Relaxed structures from a DFT study of the reaction TiCl4* → TiCl3* + Cl* on Si-terminated C54-TiSi2(111) precovered with 5.9 Cl per nm²

They can include metastable forms and reference structures, such as a clean host or a free molecule. Learned potentials proposed many of the starting structures, and made any amorphous part.

A slab (Cl8Si48Ti24), relaxed in rev-vdW-DF2 with the first 30 atoms held:
80
Lattice="11.8869 0 0 -3.2621 11.4608 0 0 0 22.5" pbc="T T F"
Si 0.07 2.651 6
Si 6.014 2.651 6
Si 2.945 6.471 6
Si 8.889 6.471 6
Si -0.123 10.292 6
Si 5.82 10.292 6
Si 3.042 1.896 6.934
Si 8.986 1.896 6.934
Si -0.026 5.716 6.934
Si 5.917 5.716 6.934
Si 2.849 9.536 6.934
Si 8.792 9.536 6.934
Ti 5.072 0.384 7.256
Ti 11.016 0.384 7.256
Ti 2.004 4.204 7.256
Ti 7.947 4.204 7.256
Ti -1.065 8.024 7.256
Ti 4.879 8.024 7.256
Ti -0.968 3.448 8.19
Ti 4.975 3.448 8.19
Ti 1.907 7.269 8.19
Ti 7.85 7.269 8.19
Ti -1.162 11.089 8.19
Ti 4.782 11.089 8.19
Si 1.062 1.936 8.512
Si 7.005 1.936 8.512
Si 3.937 5.757 8.512
Si 9.88 5.757 8.512
Si 0.868 9.577 8.512
Si 6.812 9.577 8.512
Si 3.981 1.206 9.428
Si 9.884 1.198 9.429
Si 0.966 5.029 9.45
Si 6.845 5.015 9.442
Si -2.162 8.832 9.44
Si 3.799 8.876 9.445
Si 2.916 3.438 9.711
Si 8.857 3.484 9.711
Si -0.155 7.253 9.715
Si 5.775 7.316 9.696
Si 2.723 11.112 9.716
Si 8.625 11.087 9.725
Si -0.029 2.674 10.504
Si -0.237 10.336 10.501
Si 5.876 2.683 10.568
Si 2.849 6.535 10.551
Si 5.731 10.346 10.639
Si 8.892 6.51 10.804
Ti 2.001 1.166 11.101
Ti 7.9 1.197 11.15
Ti -1 4.945 11.113
Ti 4.811 4.949 11.079
Ti 1.776 8.817 11.092
Ti 7.755 8.783 11.061
Ti 4.935 0.435 11.925
Ti 1.951 4.234 11.935
Si 6.75 6.39 11.883
Ti -1.129 8.04 11.938
Ti 4.839 8.116 11.94
Ti 10.899 0.341 12.018
Ti 7.812 4.102 11.962
Si 9.899 2.669 12.121
Si 3.65 10.331 12.135
Si 3.939 2.723 12.183
Si 0.88 6.533 12.151
Si -2.246 10.297 12.277
Si 0.131 10.052 12.831
Si 0.326 2.431 12.856
Si 3.219 6.408 12.912
Si 6.179 2.503 13.131
Si 10.108 5.419 13.349
Si 5.599 10.856 13.259
Cl 6.819 7.928 13.56
Cl -1.754 7.388 14.321
Cl 8.704 10.894 14.273
Cl 8.376 4.643 14.402
Cl 0.995 11.239 14.43
Cl 1.317 3.564 14.475
Cl 6.115 2.423 15.251
Cl 5.279 11.038 15.33
